Relaxed structures from a DFT study of the reaction SiHCl3(g) → SiCl3* + H* (dissociative adsorption) at two neighbouring top atoms (bare C and bare C) on otherwise H-covered 4H-SiC(000-1)

They can include metastable forms and reference structures, such as a clean host or a free molecule. Learned potentials proposed many of the starting structures, and made any amorphous part.

A slab (C48Cl3H23Si49), relaxed in r2SCAN+rVV10 with the first 36 atoms held:
123
Lattice="10.6518 0 0 -5.3259 9.2247 0 0 0 27.5" pbc="T T F"
H 3.551 0 6
H 8.877 0 6
H 0.888 1.538 6
H 6.213 1.538 6
H -1.775 3.075 6
H 3.551 3.075 6
H 0.888 4.612 6
H 6.213 4.612 6
H -1.775 6.15 6
H 3.551 6.15 6
H -4.438 7.687 6
H 0.888 7.687 6
Si 3.551 0 7.49
Si 8.877 0 7.49
Si 0.888 1.538 7.49
Si 6.213 1.538 7.49
Si -1.775 3.075 7.49
Si 3.551 3.075 7.49
Si 0.888 4.612 7.49
Si 6.213 4.612 7.49
Si -1.775 6.15 7.49
Si 3.551 6.15 7.49
Si -4.438 7.687 7.49
Si 0.888 7.687 7.49
C 0 0 8.117
C 5.326 0 8.117
C 2.663 1.538 8.117
C 7.989 1.538 8.117
C 0 3.075 8.117
C 5.326 3.075 8.117
C -2.663 4.612 8.117
C 2.663 4.612 8.117
C 0 6.15 8.117
C 5.326 6.15 8.117
C -2.663 7.687 8.117
C 2.663 7.687 8.117
Si 0.001 0.002 10.007
Si 5.326 0 10.006
Si 2.664 1.539 10.01
Si 7.987 1.537 10.007
Si 0 3.075 10.006
Si 5.324 3.075 10.01
Si 2.664 4.611 10.01
Si 7.987 4.613 10.007
Si 0.001 6.148 10.007
Si 5.326 6.15 10.006
Si -2.662 7.689 10.007
Si 2.664 7.686 10.007
C 3.553 0.004 10.645
C 8.876 0 10.636
C 0.89 1.541 10.645
C 6.209 1.537 10.645
C -1.776 3.075 10.635
C 0.89 4.609 10.645
C 6.209 4.613 10.645
C -1.775 6.15 10.636
C 3.553 6.146 10.645
C -4.438 7.688 10.635
C 0.888 7.687 10.635
C 3.551 3.075 10.652
Si 3.55 0.002 12.53
Si 8.876 0 12.517
Si 0.89 1.538 12.53
Si 6.212 1.539 12.53
Si -1.774 3.075 12.515
Si 3.551 3.075 12.54
Si 0.89 4.612 12.53
Si 6.212 4.611 12.53
Si -1.775 6.15 12.516
Si 3.55 6.148 12.53
Si -4.439 7.687 12.515
Si 0.887 7.688 12.515
C 9.763 1.538 13.145
C 7.105 3.075 13.144
C -0.889 4.612 13.145
C -3.55 6.151 13.145
C 1.773 6.153 13.144
C -0.886 7.686 13.145
C 4.439 7.688 13.145
C -3.553 9.221 13.144
C 1.776 9.223 13.145
C 4.434 1.545 13.185
C 1.784 3.075 13.185
C 4.434 4.605 13.185
Si 9.761 1.536 15.033
Si 7.111 3.075 15.029
Si -0.89 4.614 15.033
Si -3.548 6.152 15.033
Si 1.77 6.159 15.029
Si -0.888 7.684 15.033
Si 4.438 7.69 15.033
Si -3.556 9.216 15.029
Si 1.778 9.223 15.033
Si 4.445 1.526 15.087
Si 1.762 3.075 15.087
Si 4.445 4.624 15.087
C 8.876 0 15.631
C 0.882 1.522 15.63
C 6.23 1.54 15.63
C -1.77 3.075 15.632
C 0.882 4.628 15.63
C 6.23 4.61 15.63
C -1.775 6.15 15.631
C 3.54 6.163 15.63
C 0.885 7.692 15.632
C 6.211 7.683 15.632
C -1.786 9.212 15.63
C 3.551 3.075 15.81
H 8.877 0 16.732
H 0.851 1.483 16.725
H 6.279 1.533 16.725
H -1.771 3.075 16.733
H 6.28 4.617 16.725
H 0.851 4.667 16.725
H -1.775 6.15 16.732
H 3.522 6.209 16.725
H 0.886 7.691 16.733
H 6.211 7.684 16.733
H -1.804 9.166 16.725
Si 3.55 3.075 17.66
Cl 4.474 1.473 18.588
Cl 1.701 3.075 18.587
Cl 4.475 4.676 18.588

A slab (C48Cl3H23Si49, net moment 2 μB), relaxed in r2SCAN+rVV10 with the first 36 atoms held:
123
Lattice="10.6518 0 0 -5.3259 9.2247 0 0 0 27.5" pbc="T T F"
H 3.551 0 6
H 8.877 0 6
H 0.888 1.538 6
H 6.213 1.538 6
H -1.775 3.075 6
H 3.551 3.075 6
H 0.888 4.612 6
H 6.213 4.612 6
H -1.775 6.15 6
H 3.551 6.15 6
H -4.438 7.687 6
H 0.888 7.687 6
Si 3.551 0 7.49
Si 8.877 0 7.49
Si 0.888 1.538 7.49
Si 6.213 1.538 7.49
Si -1.775 3.075 7.49
Si 3.551 3.075 7.49
Si 0.888 4.612 7.49
Si 6.213 4.612 7.49
Si -1.775 6.15 7.49
Si 3.551 6.15 7.49
Si -4.438 7.687 7.49
Si 0.888 7.687 7.49
C 0 0 8.117
C 5.326 0 8.117
C 2.663 1.538 8.117
C 7.989 1.538 8.117
C 0 3.075 8.117
C 5.326 3.075 8.117
C -2.663 4.612 8.117
C 2.663 4.612 8.117
C 0 6.15 8.117
C 5.326 6.15 8.117
C -2.663 7.687 8.117
C 2.663 7.687 8.117
Si 0 0 10.007
Si 5.325 0 10.008
Si 2.664 1.538 10.009
Si 7.99 1.537 10.006
Si 0 3.076 10.007
Si 5.325 3.075 10.008
Si -2.663 4.612 10.007
Si 2.663 4.612 10.008
Si 5.326 6.149 10.007
Si 0 6.15 10.007
Si -2.663 7.687 10.008
Si 2.663 7.688 10.007
C 3.55 -0.001 10.644
C 8.877 0 10.642
C 0.887 1.538 10.64
C 6.215 1.537 10.639
C -1.775 3.075 10.642
C 3.55 3.076 10.644
C 0.887 4.613 10.642
C 6.214 4.612 10.641
C -1.775 6.149 10.641
C 3.55 6.15 10.641
C -4.439 7.687 10.641
C 0.888 7.687 10.641
Si 8.877 0 12.526
Si 0.882 1.537 12.523
Si 6.222 1.538 12.521
Si -1.775 3.075 12.525
Si 3.55 3.079 12.532
Si 0.885 4.615 12.525
Si 6.217 4.614 12.525
Si -1.776 6.146 12.524
Si 3.55 6.153 12.525
Si 0.891 7.686 12.524
Si 6.21 7.685 12.524
Si -1.776 9.221 12.531
C 1.767 0 13.148
C 4.447 1.538 13.136
C -0.883 7.679 13.148
C 9.761 1.537 13.155
C 1.768 3.074 13.15
C 7.102 3.076 13.156
C -0.889 4.611 13.156
C 4.442 4.62 13.15
C 1.777 6.149 13.156
C -3.549 6.151 13.156
C 4.437 7.688 13.158
C 1.776 9.223 13.155
Si 9.759 1.537 15.046
Si 7.102 3.077 15.048
Si -0.89 4.611 15.047
Si 1.777 6.147 15.048
Si -3.548 6.152 15.047
Si 1.776 9.222 15.047
Si 1.76 0 15.051
Si 4.454 1.537 15.051
Si 1.759 3.075 15.056
Si 4.446 4.626 15.056
Si -0.879 7.672 15.053
Si 4.436 7.688 15.05
C 3.55 3.077 15.495
C -1.776 9.221 15.488
C 8.876 0 15.644
C 6.222 1.536 15.648
C -1.776 3.075 15.644
C 0.883 4.616 15.645
C 6.219 4.616 15.645
C -1.776 6.146 15.648
C 0.892 7.685 15.647
C 6.211 7.685 15.648
C 0.879 1.536 15.65
C 3.549 6.153 15.65
H 8.875 0.002 16.745
H 0.862 1.537 16.749
H 6.23 1.538 16.747
H -1.775 3.074 16.745
H 0.882 4.619 16.744
H 6.222 4.617 16.744
H -1.777 6.142 16.748
H 0.896 7.685 16.748
H 6.21 7.683 16.748
H 3.547 6.153 16.751
H 3.403 1.187 17.768
Si 3.431 1.979 19.004
Cl 1.779 3.163 19.128
Cl 5.09 3.157 19.059
Cl 3.461 0.72 20.602
